Relaxed structures from a DFT study of the asymmetric 46.4° grain boundary (12 -11 5)/(16 -3 -5) (Σ29) in fluorite CoSi2

They can include metastable forms and reference structures, such as a clean host or a free molecule. Learned potentials proposed many of the starting structures, and made any amorphous part.

A form of the boundary (191 Co and 382 Si atoms), relaxed in r2SCAN:
573
Lattice="15.4973 0 0.0121 3.6464 15.5241 0.0155 -2.3968 1.4851 30.0601" pbc="T T T"
Si 8.654 3.882 0.102
Si 11.853 5.851 0.108
Si 13.703 13.584 0.109
Co 5.012 9.74 0.222
Si 13.219 0.065 0.294
Si 15.033 7.847 0.267
Co 8.213 11.746 0.274
Co 11.416 13.687 0.394
Si 0.923 2.048 0.476
Si 2.725 9.843 0.491
Co 10.947 0.116 0.621
Si 4.112 4.048 0.645
Co 14.133 2.128 0.734
Si 5.935 11.814 0.658
Si 9.133 13.8 0.746
Si 8.671 0.218 0.922
Co 1.834 4.106 0.944
Si 7.283 6.044 0.888
Si 10.471 7.976 0.885
Si 13.691 9.974 1.017
Si 11.855 2.187 1.093
Si 15.043 4.19 1.178
Co 5.019 6.11 1.191
Si 16.874 11.99 1.235
Co 8.2 8.095 1.31
Co 11.393 10.043 1.265
Si 2.734 6.171 1.369
Si 4.576 13.947 1.442
Si 4.131 0.411 1.583
Co 14.611 12.018 1.589
Si 5.915 8.186 1.663
Si 9.117 10.161 1.672
Si 12.323 12.093 1.744
Co 17.791 14.033 1.716
Si 7.273 2.426 1.767
Co 1.85 0.482 1.906
Si 10.463 4.316 1.907
Si 13.681 6.329 1.967
Co 4.998 2.5 2.111
Si 15.509 14.098 2.061
Si 15.057 0.567 2.161
Si 16.868 8.378 2.152
Co 8.173 4.481 2.312
Co 11.366 6.381 2.295
Si 2.721 2.559 2.4
Si 4.564 10.32 2.398
Co 14.605 8.421 2.475
Si 7.764 12.294 2.464
Si 12.324 8.444 2.607
Si 10.973 14.277 2.572
Si 5.881 4.558 2.652
Si 9.089 6.537 2.742
Co 2.248 10.446 2.685
Si 10.505 0.675 2.808
Si 13.689 2.667 2.901
Co 5.496 12.367 2.869
Co 8.726 14.32 2.959
Co 8.21 0.814 3.097
Si 1.412 4.702 3.106
Si 15.486 10.475 3.066
Si 3.203 12.488 3.166
Co 11.42 2.718 3.309
Si 6.44 14.425 3.28
Co 14.622 4.727 3.359
Si 4.57 6.677 3.381
Si 10.955 10.613 3.412
Si 5.929 0.888 3.451
Co 2.297 6.804 3.512
Si 7.739 8.669 3.465
Si 9.137 2.854 3.609
Si 12.33 4.804 3.662
Si 15.483 6.795 3.815
Si 14.209 12.6 3.781
Co 5.486 8.761 3.904
Co 8.692 10.746 3.877
Co 11.886 12.664 3.901
Si 17.334 14.604 3.863
Si 3.204 8.894 4.042
Si 1.428 1.019 4.069
Si 4.521 3.034 4.297
Si 6.405 10.821 4.305
Co 15.088 14.648 4.324
Co 14.612 1.116 4.36
Si 10.999 6.935 4.448
Si 9.646 12.738 4.391
Si 12.797 14.738 4.418
Si 7.67 5.057 4.453
Co 2.221 3.126 4.649
Si 14.223 8.872 4.702
Co 11.919 8.974 4.738
Si 12.317 1.188 4.766
Si 15.435 3.18 4.8
Si 17.278 11.075 4.843
Co 5.379 5.121 4.962
Si 5.085 12.945 5.009
Si 3.073 5.266 5.084
Co 8.592 7.168 5.068
Si 9.671 9.141 5.099
Si 12.779 11.009 5.12
Si 8.355 14.785 5.123
Si 7.754 1.369 5.246
Si 6.257 7.188 5.339
Co 2.758 13.137 5.367
Si 11.025 3.293 5.459
Si 14.119 5.247 5.487
Si 1.77 7.489 5.535
Co 14.999 11.01 5.483
Co 6.123 14.96 5.51
Co 5.444 1.35 5.669
Co 8.7 3.454 5.78
Si 15.986 13.128 5.813
Si 3.733 15.16 5.772
Si 3.234 1.54 5.908
Co 11.955 5.318 5.872
Si 6.402 3.38 6.017
Si 9.676 5.454 5.968
Si 11.587 13.196 6.043
Co 15.131 7.167 6.084
Si 5.062 9.35 6.095
Si 8.303 11.111 6.056
Co 2.727 9.538 6.247
Si 12.822 7.466 6.322
Si 14.125 1.622 6.443
Si 14.746 15.276 6.545
Co 6.027 11.398 6.615
Co 12.421 15.298 6.561
Si 1.58 3.754 6.659
Si 15.943 9.283 6.66
Si 3.662 11.578 6.678
Si 11.424 9.636 6.781
Co 9.378 13.157 6.775
Si 9.582 1.795 6.937
Si 7.14 13.341 6.851
Si 10.122 15.339 6.855
Co 1.911 5.938 7.114
Co 11.948 1.891 7.174
Si 7.907 7.191 7.211
Si 3.449 7.737 7.218
Si 5.327 5.479 7.283
Co 9.055 9.169 7.33
Co 12.761 11.514 7.259
Si 17.786 14.007 7.482
Si 5.35 14.935 7.565
Si 15.287 5.25 7.696
Si 14.944 11.644 7.735
Si 11.166 6.076 7.783
Co 5.646 7.721 7.833
Si 13.3 13.641 7.828
Co 7.553 15.612 7.774
Si 12.574 4.056 7.935
Co -0.128 0.577 8.046
Si 8.991 4.629 8.041
Si 6.793 9.729 8.083
Si 5.106 12.668 8.227
Co 15.589 13.813 8.185
Si 6.713 3.597 8.333
Si 3.313 4.321 8.271
Co 11.756 8.114 8.303
Si 2.405 10.392 8.326
Si 10.986 12.37 8.276
Co 15.433 7.4 8.412
Si 8.855 11.23 8.45
Si 0.689 2.726 8.576
Co 11.244 14.591 8.645
Si 13.721 1.92 8.848
Si 4.414 2.121 8.755
Si 10.557 2.587 8.899
Co 7.208 5.787 8.857
Co 3.696 6.423 8.894
Si 12.232 10.234 9.021
Si 8.238 1.206 9.121
Co 3.055 12.521 9.078
Si 15.794 9.382 9.157
Co 6.814 11.784 9.32
Si 15.458 15.894 9.263
Si 2.159 0.84 9.369
Co 14.429 3.988 9.397
Si 10.06 9.062 9.383
Co 10.786 4.684 9.457
Si 3.997 8.571 9.489
Si 9.382 15.528 9.526
Si 7.861 7.818 9.62
Si 13.62 8.156 9.573
Co 16.266 11.604 9.616
Si 1.743 7.25 9.771
Si 3.593 14.774 9.84
Si 7.238 14.135 9.911
Co 6.348 2.211 10.019
Co 2.623 2.936 9.965
Si 13.099 14.651 10.029
Si 11.319 6.844 10.142
Co 14.109 10.427 10.137
Co 10.428 11.178 10.051
Si 14.959 6.077 10.239
Si 5.496 6.518 10.183
Si 16.839 13.805 10.154
Co 6.02 8.848 10.325
Co 2.215 9.56 10.397
Si 8.988 5.643 10.477
Si 10.841 13.395 10.55
Co 10.043 1.203 10.552
Si 4.982 12.82 10.599
Si 12.701 4.766 10.747
Si 3.103 5.107 10.655
Co 17.333 15.992 10.651
Si 6.772 4.365 10.825
Si 14.478 12.532 10.827
Si 0.773 3.918 10.949
Si 8.54 12.107 10.911
Co 9.493 7.776 11.138
Co 5.442 14.991 11.13
Si 2.728 11.646 11.172
Si 4.516 3.036 11.327
Si 10.433 3.39 11.306
Si 14.068 2.654 11.403
Co 13.18 6.922 11.427
Si 6.372 10.824 11.38
Si 12.283 11.24 11.352
Co 8.959 14.299 11.423
Si 8.145 2.149 11.6
Co 1.278 6.049 11.649
Si 15.897 10.35 11.632
Si 2.22 1.682 11.84
Si 4.107 9.54 11.799
Si 9.969 9.908 11.851
Co 12.723 13.43 11.858
Si 5.872 0.939 12.033
Si 11.869 1.298 11.951
Co 4.991 5.227 11.983
Si 13.622 9.098 12.021
Si 7.66 8.717 12.129
Co 16.36 12.581 12.057
Si 3.6 15.979 12.216
Co 8.568 4.31 12.261
Si 1.757 8.219 12.272
Si 5.446 7.412 12.546
Si 11.357 7.807 12.531
Co 4.552 11.678 12.472
Si 13.182 15.589 12.497
Co 12.292 3.462 12.609
Si 7.21 15.151 12.617
Si 16.835 14.753 12.683
Co 0.385 2.627 12.834
Si 14.996 6.944 12.808
Co 8.136 10.867 12.801
Si 10.83 14.312 12.907
Si 9.053 6.474 12.958
Si 3.126 6.084 13.061
Si 4.973 13.866 13.104
Co 4.068 1.789 13.205
Co 11.83 9.968 13.164
Si 12.716 5.635 13.268
Si 14.56 13.443 13.268
Si 6.788 5.232 13.406
Co 15.446 9.119 13.426
Si 8.599 13.049 13.382
Co 7.67 0.935 13.5
Si 0.842 4.787 13.526
Si 2.685 12.601 13.533
Co 3.626 8.276 13.611
Si 10.432 4.361 13.686
Si 4.513 3.954 13.849
Si 12.266 12.162 13.753
Co 15.039 15.6 13.847
Si 6.345 11.776 13.89
Si 14.096 3.509 14.023
Co 7.224 7.435 13.965
Si 15.901 11.321 14.017
Co 3.119 14.767 14.12
Si 8.153 3.078 14.165
Si 9.979 10.874 14.22
Si 2.207 2.658 14.294
Co 10.879 6.529 14.346
Si 4.054 10.442 14.338
Si 11.832 2.237 14.5
Co 6.791 13.932 14.507
Si 5.872 1.812 14.641
Si 13.647 10.012 14.562
Co 14.544 5.68 14.673
Si 7.718 9.585 14.666
Si -0.06 1.401 14.764
Si 1.806 9.166 14.766
Co 10.428 13.061 14.783
Si 9.519 0.939 14.937
Co 2.667 4.83 14.928
Si 11.351 8.697 14.996
Si 5.419 8.336 15.065
Co 14.103 12.204 15.133
Si 7.251 16.094 15.123
Co 6.342 3.973 15.278
Si 14.964 7.868 15.295
Si 16.83 15.633 15.297
Si 9.052 7.449 15.395
Co 2.227 11.354 15.387
Si 10.898 15.222 15.42
Si 3.123 7.021 15.499
Co 9.98 3.101 15.554
Si 4.938 14.797 15.561
Si 12.716 6.592 15.723
Co 5.891 10.504 15.714
Si 6.791 6.159 15.841
Si 14.563 14.376 15.767
Co 13.651 2.266 15.941
Si 8.618 13.956 15.895
Si 0.869 5.712 16.043
Si 2.674 13.524 16.037
Co 9.546 9.598 16.096
Co 1.732 1.433 16.214
Si 10.425 5.258 16.171
Si 12.257 13.079 16.212
Si 4.504 4.872 16.307
Co 13.145 8.758 16.45
Si 6.339 12.673 16.375
Si 14.085 4.432 16.528
Si 15.928 12.246 16.535
Co 1.324 7.915 16.635
Co 9.101 16.099 16.561
Si 8.171 3.985 16.679
Si 9.982 11.802 16.655
Si 2.21 3.591 16.793
Si 4.054 11.399 16.793
Co 4.941 7.065 16.897
Co 12.702 15.244 16.855
Si 11.797 3.167 16.957
Si 13.644 10.949 17
Si 7.717 10.559 17.103
Si 5.94 2.722 17.154
Co 16.385 14.407 17.226
Co 8.634 6.166 17.26
Si 1.775 10.09 17.253
Si 9.56 1.883 17.444
Si -0.065 2.28 17.378
Si 5.413 9.226 17.53
Si 11.325 9.622 17.515
Co 4.478 13.571 17.451
Si 3.589 1.444 17.564
Co 12.218 5.355 17.588
Si 13.17 1.054 17.844
Si 15.014 8.815 17.789
Co 8.202 12.723 17.799
Si 9.111 8.317 17.931
Co 0.411 4.453 18.004
Si 3.149 7.936 18.04
Si 10.898 16.095 18.028
Co 11.779 11.807 18.077
Si 4.901 15.735 18.11
Co 4.047 3.603 18.202
Si 6.801 7.126 18.21
Si 14.55 15.352 18.221
Si 12.663 7.493 18.262
Si 0.874 6.684 18.428
Co 15.493 10.984 18.412
Si 8.626 14.885 18.461
Co 7.811 2.735 18.638
Co 3.591 10.111 18.634
Si 4.487 5.794 18.709
Si 10.398 6.21 18.68
Si 12.254 13.998 18.734
Si 2.702 14.38 18.658
Si 6.337 13.644 18.754
Co 11.328 2.042 18.93
Si 14.042 5.388 18.889
Co 7.277 9.258 18.923
Si 8.231 4.927 19.15
Si 15.997 13.116 19.112
Si 2.292 4.502 19.234
Si 9.999 12.668 19.236
Si 4.069 12.268 19.313
Co -0.563 1.042 19.41
Si 13.667 11.927 19.406
Si 5.929 3.639 19.511
Si 11.788 4.214 19.462
Co 6.727 15.831 19.508
Si 7.783 11.39 19.583
Co 14.555 7.474 19.663
Co 10.75 8.186 19.736
Si 1.812 10.956 19.822
Si -0.069 3.229 19.907
Co 2.661 6.607 19.924
Si 5.451 10.19 19.919
Si 11.275 10.516 19.878
Si 3.671 2.382 20.032
Co 6.343 5.856 20.009
Co 10.422 14.823 20.042
Co 14.148 14.098 20.095
Si 13.177 2.26 20.221
Si 9.533 2.899 20.15
Si 15.028 9.784 20.29
Co 0.505 5.43 20.445
Si 8.909 9.216 20.441
Si 7.389 1.506 20.534
Si 3.15 8.877 20.488
Si 12.773 8.463 20.572
Co 5.984 12.35 20.604
Co 9.956 5.249 20.741
Si 6.711 7.972 20.678
Co 2.341 13.046 20.663
Si 14.611 16.194 20.692
Si 1.312 1.14 20.798
Si 0.977 7.652 20.904
Si 8.533 15.828 20.94
Co 13.715 4.513 20.983
Si 4.538 6.799 21.039
Co 13.075 10.611 21.167
Co 9.562 11.246 21.204
Si 6.214 14.447 21.162
Si 3.049 15.113 21.213
Si 12.356 14.913 21.306
Co 5.526 2.443 21.416
Si 16.081 14.307 21.485
Si 7.915 5.803 21.611
Co 1.337 9.634 21.648
Si 14.365 6.641 21.735
Si 10.057 13.437 21.728
Si 11.665 4.365 21.834
Si 5.784 4.663 21.785
Co 5.015 8.919 21.758
Si 13.458 12.713 21.79
Co 1.181 3.22 21.875
Si 9.977 7.305 21.978
Si 7.779 12.405 22.019
Co 16.899 16.457 22.015
Si 4.196 12.978 22.125
Si 3.471 3.393 22.233
Co 11.124 9.312 22.228
Co 9.217 1.422 22.287
Si 1.826 5.39 22.326
Si 5.605 10.958 22.278
Si 1.483 11.784 22.365
Si 11.421 2.099 22.496
Si -1.016 3.026 22.578
Co 7.715 7.865 22.731
Co 4.009 5.52 22.802
Si 13.321 9.297 22.843
Si 8.863 9.843 22.849
Si 11.443 11.554 22.777
Co 14.859 11.095 22.947
Co 4.823 15.143 22.886
Si 7.189 15.238 23.124
Si 6.648 1.694 23.206
Si 9.631 3.692 23.21
Co 7.392 3.877 23.286
Si 5.347 7.398 23.28
Si 13.108 5.456 23.383
Co 10.743 5.635 23.446
Si 0.827 7.751 23.401
Si 15.19 13.28 23.402
Co 4.349 1.736 23.5
Si 2.025 1.758 23.516
Si 2.646 15.412 23.618
Si 3.949 9.568 23.739
Co 14.044 7.495 23.813
Si 5.184 3.838 24.018
Si 8.468 5.922 24.005
Si 11.708 7.683 23.966
Co 1.64 9.866 23.977
Si 10.368 13.654 24.044
Si 7.095 11.58 24.092
Si 0.784 3.906 24.248
Co 4.816 11.716 24.189
Si 13.536 15.494 24.153
Si 13.038 1.873 24.289
Co 8.07 13.579 24.28
Co 11.326 15.684 24.391
Si 15.001 9.545 24.526
Co 10.648 2.073 24.551
Co 1.771 6.024 24.578
Si 2.651 11.786 24.574
Si 5.745 13.74 24.602
Co 14.013 3.896 24.694
Si 10.513 9.846 24.722
Si 9.016 15.665 24.815
Si 8.416 2.248 24.938
Si 3.991 6.024 24.941
Si 7.1 7.892 24.961
Co 8.179 9.866 24.993
Si 13.697 11.768 24.977
Si 11.685 4.089 25.052
Co 11.391 11.912 25.099
Si -0.508 5.959 25.218
Co 4.851 8.059 25.323
Si 1.336 13.854 25.261
Si 4.454 15.846 25.295
Si 2.547 8.162 25.359
Co 14.549 13.908 25.412
Si 3.973 2.296 25.643
Si 5.772 10.099 25.613
Si 9.1 11.977 25.608
Co 1.682 2.386 25.737
Si 7.124 4.296 25.67
Co 2.158 15.918 25.7
Si 10.365 6.213 25.756
Si 12.249 14 25.764
Si 13.567 8.14 26.019
Si 15.342 16.015 25.992
Si -0.563 2.43 26.198
Co 4.884 4.37 26.16
Co 8.079 6.288 26.184
Co 11.284 8.273 26.157
Si 1.287 10.239 26.246
Si 2.561 4.434 26.279
Si 4.44 12.23 26.399
Co 14.473 10.229 26.549
Si 7.634 14.179 26.452
Si 5.815 6.421 26.649
Si 9.031 8.365 26.596
Si 10.841 16.145 26.61
Si 12.2 10.357 26.68
Co 2.149 12.307 26.702
Si 10.33 2.608 26.781
Co 5.35 14.316 26.752
Si 13.567 4.546 26.894
Si 1.284 6.559 26.995
Si 15.359 12.332 26.955
Co 8.56 16.22 26.964
Co 8.045 2.713 27.102
Co 11.275 4.666 27.192
Si 3.081 14.367 27.16
Si 7.681 10.497 27.319
Si 6.266 16.358 27.253
Co 14.522 6.588 27.375
Si 10.889 12.475 27.409
Si 5.797 2.756 27.488
Si 4.446 8.59 27.454
Si 9.006 4.739 27.597
Co 2.166 8.613 27.585
Si 12.207 6.714 27.663
Co 8.597 12.553 27.748
Si 14.049 14.475 27.66
Co 5.404 10.652 27.766
Si -0.097 8.656 27.909
Co 11.772 14.534 27.95
Si 1.713 16.466 27.9
Si 1.262 2.935 28
Si 3.089 10.705 28.093
Si 6.307 12.718 28.154
Co 14.92 16.552 28.155
Co -1.021 3 28.345
Si 4.447 4.94 28.316
Si 9.497 14.608 28.294
Si 7.653 6.872 28.389
Si 10.856 8.848 28.398
Co 2.159 5.016 28.471
Si 12.639 16.623 28.477
Si 12.194 3.087 28.619
Si 14.036 10.863 28.692
Si -0.104 5.043 28.826
Co 5.377 6.991 28.796
Co 8.57 8.939 28.751
Co 11.752 10.923 28.87
Si 1.727 12.844 28.883
Si 3.079 7.06 29.044
Si 4.915 14.846 28.968
Co 14.937 12.928 29.117
Si 8.099 16.815 29.139
Si 6.299 9.058 29.176
Si 9.487 10.99 29.173
Si 7.637 3.234 29.315
Co 2.637 14.906 29.327
Si 10.835 5.22 29.403
Si 12.659 12.986 29.416
Co 5.823 16.917 29.44
Si 14.046 7.19 29.57
Si 15.847 14.986 29.584
Co 5.354 3.347 29.666
Co 8.557 5.287 29.787
Co 11.759 7.294 29.839
Si 1.737 9.186 29.793
Si 3.552 16.969 29.767
Si 3.068 3.449 29.952
Si 4.917 11.182 29.953
Si 8.116 13.151 29.959
Co -0.574 9.247 30.06
